Relaxed structures: amorphous Hf63Mg22Al15 oxide

A learned potential made each cell by melting and quenching, and DFT then relaxed it at 0 K.

A cell of the glass, with its volume free (Al6Hf23Mg8O63), relaxed in r2SCAN+rVV10:
100
Lattice="10.59 0 0 0 10.59 0 0 0 10.59" pbc="T T T"
O 6.219 5.007 0.041
O 7.555 9.008 0.131
Hf 1.789 5.41 0.222
Mg 9.024 5.038 0.285
O 7.999 1.223 0.447
O 3.53 6.627 0.445
O 2.45 1.049 0.538
O 2.788 3.697 0.484
O 0.018 9.424 0.52
O 4.967 1.571 0.899
O 10.394 1.977 1.026
O 0.144 4.767 1.09
Hf 6.396 0.144 1.178
O 4.749 9.43 1.262
O 8.533 6.785 1.411
O 7.896 3.729 1.588
Hf 0.935 0.334 1.696
Hf 3.175 8.066 1.726
Hf 9.02 8.808 1.653
O 1.498 6.885 1.914
O 6.016 6.98 1.917
Hf 3.422 2.556 1.968
Hf 6.341 4.936 2.167
Hf 8.785 2.066 2.466
O 4.84 3.89 2.451
O 7.313 9.436 2.611
O 2.083 9.535 2.739
O 9.687 0.119 2.756
Mg 0.525 4.064 2.842
O 6.913 1.415 2.873
O 1.838 1.428 3.101
O 2.393 3.902 3.314
Al 0.665 7.035 3.428
O 9.872 8.144 3.36
O 3.967 7.573 3.53
Hf 5.854 8.355 3.512
Mg 8.55 6.535 3.592
O 4.194 1.838 3.825
O 9.713 3.095 3.9
O 10.276 5.623 3.884
O 7.126 5.072 4.007
O 4.964 10.098 4.115
Hf 2.968 0.152 4.237
Hf 6.064 1.167 4.741
O 7.203 7.521 4.653
Mg 9.473 9.97 4.705
O 1.756 7.177 4.782
Hf 3.356 3.469 5.01
O 4.283 5.374 5.157
Al 3.509 7.003 5.221
O 7.974 0.709 5.308
Hf 9.971 4.488 5.579
O 5.495 2.83 5.735
Hf 6.257 5.894 5.661
O 2.061 9.644 5.681
O 1.335 4.056 5.824
O 2.83 1.494 5.868
O 5.034 7.829 5.876
O 9.749 8.481 6.034
O 10.483 0.68 6.102
O 8.346 5.723 6.317
Hf 1.035 8.02 6.519
O 5.474 0.308 6.627
Al 8.959 1.402 6.607
O 8.983 3.161 6.744
O 0.172 6.116 6.962
O 2.811 6.949 7.044
O 3.395 3.605 7.139
Al 5.449 9.147 7.08
Hf 1.557 0.555 7.184
Hf 4.715 2.126 7.51
O 6.14 5.181 7.501
Hf 8.721 7.461 7.509
Hf 1.931 5.017 7.596
O 7.093 8.65 7.587
Mg 7.959 4.489 7.941
O 1.428 9.315 8.107
O 8.528 0.902 8.255
O 4.239 9.205 8.379
O 3.223 1.21 8.585
O 0.609 1.481 8.752
O 9.692 8.512 8.829
O 5.532 3.165 8.96
Al 5.231 5.021 9.04
O 3.472 5.343 8.956
Mg 7.61 9.973 8.973
O 1.067 4.182 9.136
Hf 3.426 7.47 9.076
O 8.225 6.249 9.216
O 5.4 6.991 9.21
O 1.344 6.938 9.425
O 8.499 3.568 9.573
Al 0.697 8.638 9.622
O 5.917 0.158 9.678
Hf 9.491 1.915 9.717
Mg 2.026 2.493 9.713
Hf 3.948 10.547 10.068
O 2.561 8.981 10.409
Mg 6.696 2.927 10.527
Hf 6.863 7.085 10.523

A cell of the glass, with its volume free (Al6Hf23Mg8O63), relaxed in r2SCAN+rVV10:
100
Lattice="10.4345 0 0 0 10.4345 0 0 0 10.4345" pbc="T T T"
Al 8.72 0.384 0.084
O 2.341 8.046 0.115
O 4.957 8.19 0.061
O 7.723 9.237 0.075
O 5.821 3.038 0.171
O 4.951 0.236 0.381
Al 10.015 3.179 0.44
Hf 7.104 4.999 0.584
Al 2.365 1.762 0.762
Al 6.158 1.406 0.897
Hf 4.177 4.253 0.908
O 10.083 9.811 1.089
Hf 3.661 9.275 1.191
O 0.698 2.082 1.252
O 8.623 3.762 1.345
Hf 8.736 7.975 1.277
O 7.807 1.116 1.536
Hf 1.832 6.516 1.467
O 2.592 0.402 1.95
O 3.148 2.835 2.104
O 0.919 4.723 2.115
O 5.849 4.57 2.238
O 10.382 7.142 2.174
O 3.362 5.473 2.331
O 7.793 6.188 2.255
Mg 9.498 5.137 2.436
O 5.664 1.777 2.602
O 2.902 7.879 2.568
Hf 0.558 0.538 2.688
O 8.199 8.641 3.038
O 4.686 9.58 3.087
Hf 7.629 2.252 3.291
Hf 3.933 1.291 3.582
O 9.503 1.476 3.567
Hf 2.262 4.327 3.658
O 8.634 4.017 3.942
Hf 6.708 5.424 3.918
Al 4.076 8.053 3.901
Mg 6.548 9.304 3.869
O 0.176 9.459 3.961
O 5.649 7.193 4.112
O 1.937 0.887 4.275
Hf 9.734 7.7 4.309
O 0.725 6.09 4.538
O 7.235 0.687 4.584
O 3.566 3.084 4.594
O 6.301 3.548 4.818
Mg 9.057 0.064 4.872
O 0.903 3.425 4.938
O 8.399 6.242 4.944
O 3.225 5.491 5.135
O 2.987 8.348 5.246
O 4.635 1.014 5.421
Hf 9.919 4.7 5.406
Mg 1.403 9.742 5.518
O 8.396 8.709 5.562
O 5.704 9.178 5.74
Mg 1.93 2.048 5.886
Hf 4.49 4.113 6.137
O 6.059 5.562 6.193
O 0.41 8.016 6.178
Hf 6.296 0.684 6.449
Hf 2.119 6.755 6.365
Hf 6.709 7.528 6.415
O 10.146 0.178 6.473
Mg 7.255 3.831 6.642
Mg 3.932 9.276 6.739
O 2.424 0.26 6.926
O 7.922 1.911 6.959
O 9.076 4.267 7.098
O 3.133 3.013 7.208
O 0.81 5.448 7.324
Hf 9.384 8.776 7.513
O 5.689 2.906 7.55
O 8.273 6.998 7.57
O 3.485 5.443 7.702
O 7.378 9.585 7.667
O 2.826 7.953 7.838
Hf 9.674 1.563 7.886
O 0.988 2.465 7.92
O 4.864 0.142 8.025
O 5.495 7.783 8.06
Hf 3.215 1.271 8.368
Hf 1.964 4.222 8.567
Hf 9.375 5.711 8.672
Al 6.677 2.753 9.03
O 10.321 7.637 8.987
O 9.741 10.226 8.955
O 7.645 4.252 9.128
Hf 3.946 6.926 9.206
Hf 6.104 9.48 9.327
O 6.971 1.057 9.556
O 9.295 1.989 9.831
O 0.216 4.424 9.761
Mg 0.883 9.253 9.839
O 2.272 0.377 9.904
O 3.045 2.878 9.923
O 2.679 5.466 10.239
O 5.275 5.562 10.187
O 8.425 6.406 10.351

A cell of the glass, with its volume free (Al4Hf24Mg9O63), relaxed in r2SCAN+rVV10:
100
Lattice="10.5129 0 0 0 10.5129 0 0 0 10.5129" pbc="T T T"
O 10.42 6.644 0.097
Hf 6.181 1.794 0.311
O 5.503 3.791 0.277
Hf 3.83 10.138 0.53
Al 6.756 5.033 0.631
Hf 8.522 10.052 0.579
Hf 6.385 7.964 0.724
O 10.45 9.359 0.794
O 10.045 3.503 0.917
O 2.067 0.603 0.961
O 2.832 3.499 0.977
O 2.092 6.067 0.992
Mg 9.367 5.297 1.309
O 7.884 1.37 1.366
Hf 1.178 2.382 1.391
O 2.725 8.626 1.601
Hf 0.851 7.728 1.68
O 6.646 6.332 1.923
O 4.995 1.121 1.962
O 5.187 9.02 2.033
O 7.599 4.138 2.066
O 7.903 9.151 2.227
Hf 2.754 4.994 2.56
O 10.263 1.45 2.69
O 9.987 6.508 2.679
Al 3.901 8.071 2.781
Hf 8.33 2.432 3.016
O 4.338 6.373 3.029
O 1.418 3.55 3.141
O 4.369 3.924 3.358
O 0.56 8.793 3.402
Mg 6.486 9.858 3.356
Hf 6.138 5.105 3.598
Hf 4.382 1.909 3.726
O 1.887 6.449 3.746
Mg 9.405 9.907 3.685
O 2.534 1.151 3.943
O 7.871 0.705 4.096
O 6.579 2.918 4.078
O 3.545 8.63 4.395
Hf 0.737 2.066 4.491
Hf 0.028 7.059 4.509
O 5.349 0.335 4.632
O 9.368 3.019 4.701
O 7.937 5.62 4.745
Mg 1.874 9.757 4.665
O 6.291 8.432 4.789
O 0.073 0.257 5.147
Mg 3.523 6.656 5.078
O 8.989 8.33 5.1
O 5.524 5.817 5.418
Hf 6.807 1.476 5.779
O 4.632 2.387 5.821
O 10.462 5.465 5.767
Hf 7.376 7.249 5.978
O 0.962 8.362 6.039
Hf 4.838 9.211 5.954
Hf 8.767 4.31 6.137
O 2.944 5.176 6.138
O 1.29 2.934 6.162
Mg 4.653 4.279 6.386
O 3.083 10.299 6.497
O 7.108 3.288 6.72
O 3.647 7.741 6.845
Hf 9.8 9.657 6.772
O 8.144 0.345 6.865
Al 3.981 1.24 7.025
Hf 1.34 4.753 7.074
O 5.543 0.342 7.212
O 5.971 8.099 7.429
O 7.983 5.771 7.484
O 8.434 8.285 7.53
O 0.796 0.203 7.721
Hf 2.052 8.728 7.725
Mg 1.187 2.05 7.85
O 9.901 3.491 7.838
O 3.13 2.356 8.024
O 0.355 6.124 8.241
Mg 6.963 9.788 8.245
O 4.826 4.79 8.322
Mg 6.84 4.376 8.489
Hf 4.641 6.971 8.625
O 0.127 8.675 8.673
Hf 9.163 6.926 8.92
O 2.651 7.144 9.026
O 2.057 4.503 9.066
O 2.679 9.834 9.346
O 7.349 2.606 9.363
O 9.333 0.726 9.642
Hf 9.314 2.829 9.646
Hf 3.719 3.429 9.642
O 0.86 2.071 9.805
Al 1.447 6.043 9.775
Hf 0.807 10.477 9.837
O 4.397 1.429 9.986
O 6.041 6.311 10.005
O 4.797 8.478 10.019
O 8.27 5.036 10.067
O 8.091 8.216 10.177
O 6.632 10.317 10.217

A cell of the glass, with its volume free (Al6Hf23Mg8O63), relaxed in r2SCAN+rVV10:
100
Lattice="10.4826 0 0 0 10.4826 0 0 0 10.4826" pbc="T T T"
O 3.288 10.156 0.001
O 2.111 2.159 0.141
O 6.423 9.888 0.117
Al 9.875 5.742 0.242
Mg 2.04 8.436 0.171
O 9.049 9.55 0.328
O 9.552 1.831 0.753
O 0.896 4.476 0.8
Hf 4.2 6.249 0.811
Al 4.262 3.375 1.19
O 5.84 4.395 1.177
Mg 4.831 9.736 1.246
Hf 7.79 0.559 1.293
O 0.268 6.942 1.25
O 8.9 4.666 1.364
O 5.432 7.809 1.387
O 0.996 9.625 1.403
Hf 2.167 0.7 1.598
O 2.817 7.381 1.83
O 7.9 7.812 1.951
Hf 9.835 8.55 1.98
O 6.96 2.201 2.104
Hf 10.424 3.182 2.066
O 3.568 4.81 2.335
Mg 1.59 5.778 2.373
O 4.119 2.132 2.469
O 3.431 10.029 2.615
Hf 7.403 4.223 2.653
O 6.297 10.176 2.712
O 9.066 10.355 2.828
O 1.312 1.899 2.932
Hf 6.396 8.056 3.308
O 8.962 3.065 3.415
O 0.547 4.598 3.534
O 5.85 6.047 3.584
Hf 5.862 1.501 3.731
Hf 2.914 8.42 3.705
Al 4.166 5.453 3.879
O 10.335 8.271 3.95
Mg 2.889 2.261 4.127
O 6.352 3.412 4.267
O 2.715 6.415 4.253
O 8.328 5.369 4.355
O 4.731 8.576 4.445
Al 9.742 4.091 4.702
O 7.769 8.29 4.79
Hf 9.091 10.064 4.784
O 7.604 0.998 4.919
O 4.345 1.155 5.054
O 2.366 9.511 5.228
O 4.442 4.611 5.344
Hf 9.631 6.939 5.422
O 0.23 0.328 5.733
O 2.119 3.166 5.679
Hf 6.513 5.044 5.694
O 9.818 2.62 5.786
Mg 1.822 5.407 5.761
O 10.366 5.124 6.029
Al 8.139 2.175 6.129
Hf 4.19 9.967 6.301
O 5.741 6.833 6.431
O 0.982 7.295 6.371
O 9.422 8.788 6.485
O 6.227 9.787 6.532
O 7.69 3.773 6.575
Hf 0.988 2.004 6.849
O 8.233 6.357 6.838
Hf 1.095 9.286 6.826
Mg 3.733 3.785 6.908
Hf 7.267 8.137 6.954
O 3.407 8.307 7.315
O 2.361 0.378 7.427
O 7.976 1.301 7.628
O 2.722 5.406 7.662
O 5.367 4.548 7.812
Mg 9.267 4.871 7.774
O 4.845 0.706 7.957
O 2.628 2.781 8.149
Hf 4.512 6.727 8.075
O 0.128 3.202 8.324
Mg 1.544 6.881 8.277
Hf 6.623 0.1 8.611
O 10.32 0.556 8.56
O 5.888 8.267 8.618
O 8.12 9.081 8.616
O 0.794 8.601 8.898
O 0.319 5.604 9.122
Hf 3.378 1.238 9.206
O 8.123 3.948 9.198
Al 9.77 9.483 9.205
Hf 9.127 2.113 9.263
Hf 1.768 4.139 9.442
Hf 6.176 4.026 9.575
O 3.172 7.074 9.725
O 5.762 6.125 9.812
O 7.325 1.519 9.963
O 8.578 6.707 9.982
O 4.844 2.414 10.129
O 3.559 4.512 10.348
Hf 7.077 7.833 10.361

A cell of the glass, with its volume free (Al6Hf24Mg8O65), relaxed in r2SCAN+rVV10:
103
Lattice="10.6882 0 0 0 10.6882 0 0 0 10.6882" pbc="T T T"
O 4.783 6.384 0.019
O 9.727 10.479 0.03
Mg 8.538 8.843 0.405
Hf 9.332 1.64 0.743
Hf 9.283 4.745 0.724
O 4.134 3.468 0.832
O 7.243 7.359 0.755
O 1.416 6.588 1.013
O 3.377 8.554 1.094
O 10.385 8.301 1.154
Hf 5.506 8.405 1.189
O 6.156 1.742 1.324
O 6.926 4.878 1.312
O 6.923 9.899 1.263
Mg 0.584 10.102 1.263
Hf 2.866 5.183 1.435
Mg 3.897 1.294 1.818
O 0.313 1.267 1.868
O 1.401 4.125 2.05
O 9.182 3.265 2.071
O 9.481 6.117 2.16
Hf 5.743 3.523 2.288
O 8.395 0.918 2.532
Mg 7.493 6.443 2.542
O 4.7 10.095 2.493
Hf 0.516 7.168 2.7
Al 0.98 2.608 2.789
O 4.325 4.81 2.941
O 5.516 7.25 2.889
Hf 6.486 0.336 3.033
O 1.274 9.119 3.015
O 2.492 1.8 3.108
O 2.708 6.719 3.144
Hf 3.238 8.872 3.225
O 4.985 1.929 3.539
O 7.223 3.716 3.735
Hf 8.819 2.346 3.899
Al 4.346 6.308 3.926
O 7.11 9.325 4.02
O 0.113 2.962 4.35
O 7.767 6.486 4.491
O 0.349 6.111 4.582
O 9.87 8.725 4.56
O 2.932 10.353 4.666
O 7.236 1.079 4.835
O 4.144 7.991 4.836
Hf 3.247 1.769 4.935
Mg 6.179 7.851 4.98
Mg 0.862 9.912 4.956
O 9.9 0.645 5.142
O 5.372 5.76 5.326
O 2.82 3.748 5.494
Hf 7.187 4.68 5.507
Hf 9.437 7.047 5.539
Hf 8.36 9.975 5.457
O 8.623 3.091 5.869
Hf 1.371 5.117 6.063
O 4.594 0.816 6.151
O 1.893 8.644 6.252
O 1.622 1.371 6.367
Hf 10.412 2.246 6.423
O 5.893 3.393 6.359
Hf 3.85 9.424 6.402
O 5.879 9.168 6.515
Mg 4.33 4.567 6.55
Hf 6.327 1.522 6.769
O 8.49 5.554 6.76
O 8.527 8.384 6.799
O 2.825 5.876 7.085
O 8.011 0.437 7.172
O 0.061 6.736 7.173
O 0.496 3.984 7.467
Al 0.979 8.184 7.653
O 0.228 9.774 7.882
O 3.169 10.412 8.094
O 10.263 1.486 8.249
O 4.093 8.024 8.238
Mg 6.142 8.529 8.357
Hf 1.472 0.706 8.452
O 4.573 4.461 8.547
Hf 8.8 6.424 8.538
O 5.582 1.731 8.683
O 6.821 6.802 8.82
Hf 9.13 10.398 8.75
Hf 3.587 6.183 8.969
O 2.089 2.553 9.102
O 1.756 7.758 9.269
Al 0.849 4.018 9.354
O 9.618 8.061 9.432
O 7.43 9.648 9.374
Hf 4.004 2.784 9.632
O 8.042 5.019 9.847
O 10.477 5.665 9.818
O 8.011 1.426 9.913
Hf 3.226 9.322 9.869
O 2.355 4.89 10.005
O 5.218 9.338 10.07
Hf 6.254 0.5 10.304
O 1.641 10.472 10.271
Al 6.588 5.966 10.449
Al 0.357 7.331 10.415
O 10.361 3.218 10.462
O 4.086 0.905 10.579

A cell of the glass, with its volume free (Al6Hf23Mg8O63), relaxed in r2SCAN+rVV10:
100
Lattice="10.4984 0 0 0 10.4984 0 0 0 10.4984" pbc="T T T"
O 5.378 0.316 0.047
O 4.745 3.462 0.085
O 0.506 0.296 0.225
Al 9.25 5.947 0.231
O 2.954 6.373 0.23
O 8.806 7.621 0.221
O 7.126 2.239 0.339
O 9.855 2.812 0.772
O 2.128 4.075 0.762
Mg 6.524 4.161 0.958
O 2.552 1.68 1.133
O 0.967 7.992 1.106
Hf 9.663 9.223 1.283
Hf 2.091 10.294 1.45
Hf 6.654 0.697 1.697
Hf 1.559 5.901 1.727
O 6.524 9.05 1.72
Mg 4.726 8.225 1.847
O 10.063 5.508 1.853
Hf 3.686 3.256 2.027
O 8.573 0.111 2.319
O 4.918 4.91 2.259
O 5.392 2.175 2.511
Hf 9.201 3.573 2.631
O 7.527 4.781 2.576
O 0.571 10.166 2.698
O 8.966 8.039 2.825
O 3.218 9.32 2.81
O 2.43 4.585 3.188
O 8.184 2.161 3.522
O 3.062 2.055 3.578
O 0.326 2.455 3.612
O 1.282 6.711 3.589
O 5.426 7.554 3.565
O 5.966 10.463 3.571
Hf 7.166 8.763 3.685
Hf 5.985 5.59 3.797
Hf 9.693 6.476 3.909
Hf 9.745 0.668 3.976
Hf 4.919 1.438 4.413
O 9.497 4.563 4.403
Al 2.383 9.582 4.416
O 7.678 6.797 4.637
Hf 1.84 3.265 4.677
O 8.44 9.898 4.789
Al 2.496 6.304 4.942
O 0.788 10.028 5.123
O 6.318 4.177 5.173
O 4.209 5.77 5.233
O 3.667 0.042 5.334
Mg 7.86 3.001 5.321
O 2.571 8.069 5.377
O 6.418 1.551 5.732
O 3.834 2.874 5.741
O 10.067 7.216 5.731
Mg 4.54 8.562 5.798
O 1.58 5.045 5.868
O 6.512 8.893 5.887
O 9.127 1.51 5.984
O 1.288 2.256 6.389
Hf 7.556 0.144 6.567
Hf 7.974 7.441 6.591
Hf 5.032 4.428 6.742
Hf 0.654 8.725 6.694
Al 10.184 2.283 7.141
O 9.106 9.202 7.111
Hf 3.073 1.461 7.168
O 6.508 6.101 7.194
O 9.488 3.881 7.363
O 1.995 10.143 7.481
Hf 0.41 5.351 7.634
O 1.558 7.063 7.718
O 4.415 8.315 7.71
O 4.824 0.649 7.935
O 6.494 3.561 7.937
O 9.146 6.425 7.97
O 4.025 3.13 8.155
Mg 7.889 4.847 8.284
O 7.462 1.073 8.366
O 4.397 5.714 8.381
Al 5.539 7.135 8.422
O 7.068 8.183 8.484
O 10.338 1.492 8.695
O 1.503 3.994 8.765
O 0.343 8.969 8.898
Al 1.083 0.102 8.99
Mg 8.952 8.604 8.97
O 2.351 1.41 9.097
Hf 5.829 2.077 9.122
Hf 4.411 9.627 9.206
Hf 3.362 4.52 9.548
Hf 1.664 7.57 9.687
Mg 8.734 1.394 9.93
O 0.355 5.993 9.901
O 7.872 5.023 10.23
O 5.159 7.929 10.175
O 2.692 9.366 10.17
Hf 1.089 2.503 10.361
O 8.396 10.005 10.36
Mg 7.017 8.488 10.478
